Relaxed surfaces of InSbO4 (P4/m)

Miller indices refer to the conventional cell with roughly a = 10.8 Å, c = 3.2 Å. A slab's termination, or an adsorbate's site, needn't be the most stable one. Unless it was free, the lattice is the bulk crystal's, which may come from another functional.

A (100) slab (4 In, 16 O and 4 Sb atoms), relaxed in PBEsol:
24
Lattice="3.1792 0 0 0 10.7989 0 0 0 24.0064" pbc="T T F"
O 0 8.829 6.943
O 1.59 0.177 8.068
Sb 1.59 8.954 8.154
O 1.59 2.835 8.638
In 0 1.38 8.652
O 1.59 7.038 8.748
O 0 9.139 9.524
O 0 4.733 10.221
In 0 6.964 10.151
Sb 1.59 3.476 10.523
O 0 2.16 10.72
O 1.59 6.991 11.574
O 1.59 3.808 12.432
O 0 8.639 13.286
Sb 1.59 7.323 13.484
O 0 6.066 13.785
In 0 3.835 13.855
O 0 1.66 14.482
O 1.59 3.76 15.259
O 1.59 7.964 15.368
In 0 9.419 15.354
Sb 1.59 1.845 15.852
O 1.59 10.622 15.939
O 0 1.97 17.063

A (211) slab (16 In, 64 O and 16 Sb atoms), relaxed in PBEsol:
96
Lattice="11.2571 0 0 -1.7958 12.4024 0 0 0 24.9235" pbc="T T F"
O 4.628 4.574 6.849
O 5.061 7.497 7.048
O 5.747 1.066 7.343
O 9.793 6.726 7.742
O 7.846 9.05 7.71
O 1.128 4.458 7.772
O 5.721 11.091 7.831
In 4.818 2.799 8.127
Sb 4.573 5.982 8.134
O 2.841 2.236 8.248
In 7.798 11.125 8.346
In 5.682 8.928 8.396
Sb 7.105 0.531 8.546
In 0.501 6.216 8.54
Sb 9.49 8.376 8.621
O 9.073 0.687 8.689
Sb 1.229 2.918 8.938
O 2.894 6.726 9.036
O 0.183 8.307 9.071
O 0.419 1.211 9.217
O 9.563 10.42 9.215
O 7.049 2.378 9.322
O 4.914 4.512 9.392
O 5.473 7.091 9.674
O 4.179 9.4 9.827
O 10.664 3.6 9.864
O 6.996 10.181 10.247
O 6.674 0.029 10.419
O 4.678 2.008 10.532
O 8.997 8.137 10.502
In 10.106 1.516 10.573
O 0.353 6.03 10.638
O 1.866 3.65 10.719
Sb 3.82 7.621 10.692
In 3.951 3.902 11.097
Sb 8.797 10.078 11.125
Sb 6.494 1.954 11.21
In 0.121 8.008 11.233
In 5.19 10.54 11.409
Sb 0.13 4.325 11.576
O 2.174 8.405 11.648
O 3.628 5.95 11.698
O -0.591 9.939 11.736
O 8.52 12.002 11.725
O 8.381 1.959 11.773
O 6.254 3.821 11.978
O -0.272 2.554 12.324
O 4.683 8.524 12.321
O 9.75 4.976 12.603
O 3.448 10.945 12.6
O 8.179 9.679 12.945
O 5.913 1.498 13.198
O 3.767 3.561 13.188
O -0.452 7.549 13.226
O 6.053 11.54 13.15
O 1.002 5.094 13.276
Sb 3.046 9.174 13.347
In 9.243 2.959 13.515
In 3.055 5.491 13.691
Sb 7.94 11.545 13.714
Sb 5.636 3.421 13.799
In -0.775 9.598 13.826
Sb -0.644 5.878 14.232
O 1.31 9.85 14.204
O 2.823 7.469 14.286
O 5.437 5.362 14.422
O -1.502 11.491 14.391
In 4.327 11.983 14.351
O 9.555 1.068 14.504
O 7.437 3.318 14.677
O 10.254 4.099 15.097
O 3.769 9.899 15.06
O 8.96 6.408 15.249
O 9.52 8.987 15.532
O 7.384 11.122 15.601
O 4.87 3.08 15.709
O 2.758 12.288 15.706
O 2.993 5.193 15.853
O 0.282 6.773 15.887
Sb 1.948 10.582 15.985
O 7.156 0.41 16.234
Sb 4.943 5.123 16.303
Sb 9.124 0.566 16.378
In 2.675 7.283 16.383
In 8.751 4.571 16.527
In 6.636 2.374 16.578
O 0.336 11.263 16.675
Sb 9.861 7.517 16.79
In 9.616 10.7 16.796
O 8.713 2.409 17.093
O 6.588 4.449 17.213
O 4.64 6.773 17.182
O 2.049 9.041 17.152
O 10.482 0.031 17.58
O 9.372 6.002 17.875
O 9.806 8.925 18.074

A (110) slab (8 In, 32 O and 8 Sb atoms), relaxed in PBEsol:
48
Lattice="3.1792 0 0 0 15.2719 0 0 0 31.4344" pbc="T T F"
O 0 2.95 6.801
O 1.59 0.55 7.52
Sb 1.59 2.495 7.889
In 0 15.043 8.758
O 1.59 4.112 9.014
O 0 1.927 9.272
O 1.59 14.009 9.546
O 0 11.622 9.604
In 0 3.915 10.451
Sb 1.59 12.293 10.642
O 1.59 4.705 11.642
O 0 13.113 11.72
O 1.59 10.907 12.083
O 0 2.654 12.376
Sb 1.59 3.589 13.284
In 0 11.564 13.351
O 0 4.623 14.078
O 1.59 12.377 14.513
O 0 9.77 14.628
O 1.59 7.306 14.676
O 0 14.729 14.745
O 1.59 2.35 14.776
In 0 6.211 15.579
Sb 1.59 9.021 15.702
Sb 1.59 13.887 15.732
In 0 1.425 15.856
O 1.59 5.286 16.658
O 0 8.179 16.689
O 1.59 0.33 16.758
O 0 13.138 16.806
O 1.59 10.531 16.921
O 0 3.013 17.356
In 0 11.344 18.083
Sb 1.59 4.047 18.151
O 0 4.982 19.059
O 1.59 12.001 19.352
O 0 9.795 19.715
O 1.59 2.931 19.792
Sb 1.59 10.615 20.792
In 0 3.721 20.984
O 0 11.285 21.831
O 1.59 8.899 21.888
O 0 5.709 22.163
O 1.59 3.524 22.42
In 0 7.865 22.677
Sb 1.59 5.141 23.546
O 1.59 7.086 23.915
O 0 4.686 24.633

A (110) slab (12 In, 48 O and 12 Sb atoms), relaxed in PBEsol:
72
Lattice="3.1792 0 0 0 15.2719 0 0 0 39.0703" pbc="T T F"
O 0 2.906 6.785
O 1.59 0.514 7.529
Sb 1.59 2.463 7.878
In 0 15.022 8.774
O 1.59 4.097 8.979
O 0 1.912 9.265
O 0 11.588 9.649
O 1.59 13.979 9.559
In 0 3.938 10.417
Sb 1.59 12.278 10.674
O 1.59 4.762 11.59
O 0 13.111 11.742
O 1.59 10.908 12.136
O 0 2.725 12.35
Sb 1.59 3.673 13.25
In 0 11.585 13.391
O 0 4.717 14.033
O 1.59 12.424 14.535
O 1.59 2.43 14.737
O 1.59 7.396 14.733
O 0 14.81 14.696
O 0 9.862 14.765
In 0 6.255 15.597
Sb 1.59 13.985 15.686
In 0 1.527 15.835
Sb 1.59 9.07 15.809
O 1.59 5.308 16.624
O 1.59 0.41 16.715
O 0 8.218 16.777
O 0 13.233 16.765
O 1.59 10.55 17.086
O 0 3.064 17.344
In 0 11.52 18.09
Sb 1.59 4.1 18.159
O 0 5.048 19.015
O 1.59 12.298 19.288
O 1.59 2.974 19.782
O 0 10.224 20.055
Sb 1.59 11.171 20.911
In 0 3.752 20.98
O 0 12.208 21.726
O 1.59 4.722 21.984
O 0 2.039 22.305
O 0 7.054 22.293
O 1.59 9.964 22.446
O 1.59 14.861 22.356
In 0 13.745 23.236
Sb 1.59 6.202 23.261
Sb 1.59 1.287 23.385
In 0 9.017 23.473
O 0 5.41 24.305
O 1.59 7.876 24.338
O 1.59 12.842 24.333
O 0 0.462 24.374
O 1.59 2.848 24.535
O 0 10.555 25.037
In 0 3.687 25.679
Sb 1.59 11.599 25.82
O 0 12.547 26.72
O 1.59 4.364 26.934
O 0 2.161 27.328
O 1.59 10.509 27.481
Sb 1.59 2.994 28.396
In 0 11.334 28.653
O 0 3.683 29.421
O 1.59 1.293 29.511
O 0 13.36 29.805
O 1.59 11.175 30.091
In 0 0.25 30.296
Sb 1.59 12.809 31.192
O 1.59 14.758 31.541
O 0 12.366 32.286

A (201) slab (16 In, 64 O and 16 Sb atoms), relaxed in PBEsol:
96
Lattice="10.7989 0 0 0 12.5318 0 0 0 26.48" pbc="T T F"
O 2.572 10.805 7.365
O 3.807 0.889 7.557
O 1.773 3.409 7.957
In 3.798 2.867 8.3
O 5.851 3.187 8.305
O 10.715 5.733 8.307
O 7.886 5.171 8.51
In 1.969 9.242 8.575
Sb 3.378 11.989 8.712
Sb 1.611 5.118 8.804
O 3.574 5.095 8.9
O 7.568 10.919 8.865
O 9.043 8.476 8.959
O 1.931 7.393 9.416
Sb 7.06 3.866 9.612
In 9.144 6.451 9.598
O 0.364 10.266 9.551
Sb 9.182 10.209 9.684
O 3.26 10.333 9.852
In 7.014 0.022 9.972
O 2.193 0.333 10.047
O 4.847 0.079 10.089
O 3.729 2.665 10.422
O 9.341 12.176 10.367
O 7.217 2.059 10.475
O 1.544 5.098 10.796
O 8.455 4.427 11.034
In 3.787 4.69 11.029
O 5.898 4.807 10.96
O 10.507 7.172 11.203
In 1.671 10.926 11.18
O 7.739 7.014 11.267
Sb 3.562 1.027 11.448
Sb 1.635 7.06 11.416
O 3.55 6.702 11.7
O 8.968 9.983 11.668
O 1.793 8.995 12.125
O 7.237 12.268 12.074
Sb 7.3 5.406 12.326
Sb 9.186 11.937 12.342
O 3.111 11.918 12.429
O 0.318 11.725 12.538
In 9.108 8.005 12.552
In 7.044 1.791 12.654
O 2.249 1.923 12.736
O 4.858 1.685 12.858
O 9.281 1.298 13.035
O 3.774 4.303 13.121
O 7.025 3.762 13.359
O 1.518 6.767 13.445
O 5.941 6.381 13.622
O 8.55 6.143 13.744
In 3.755 6.274 13.826
In 1.691 0.06 13.928
O 10.481 8.872 13.942
Sb 1.613 8.66 14.138
O 7.688 8.679 14.051
Sb 3.499 2.659 14.154
O 3.562 8.33 14.406
O 9.006 11.602 14.355
O 7.249 1.363 14.78
O 1.831 10.614 14.812
Sb 7.237 7.038 15.032
Sb 9.164 1.006 15.064
O 3.06 1.051 15.213
O 0.292 0.894 15.277
In 9.128 9.671 15.3
O 2.344 3.638 15.446
O 4.901 3.258 15.52
In 7.012 3.376 15.451
O 9.254 2.968 15.683
O 3.582 6.007 16.005
O 7.07 5.401 16.058
O 1.458 8.421 16.113
O 8.605 7.733 16.433
O 5.952 7.987 16.391
In 3.785 8.043 16.508
O 7.539 10.265 16.628
Sb 1.617 10.388 16.795
In 1.654 1.614 16.882
Sb 3.739 4.2 16.868
O 10.435 10.331 16.929
O 8.867 0.673 17.064
O 1.756 12.121 17.521
O 7.225 2.971 17.58
O 3.231 9.678 17.615
Sb 9.188 2.948 17.676
Sb 7.421 8.608 17.767
In 8.83 11.355 17.904
O 2.913 2.895 17.97
O 0.084 2.333 18.173
O 4.947 4.878 18.175
In 7.001 5.198 18.18
O 9.026 4.657 18.523
O 6.992 7.176 18.923
O 8.227 9.793 19.115
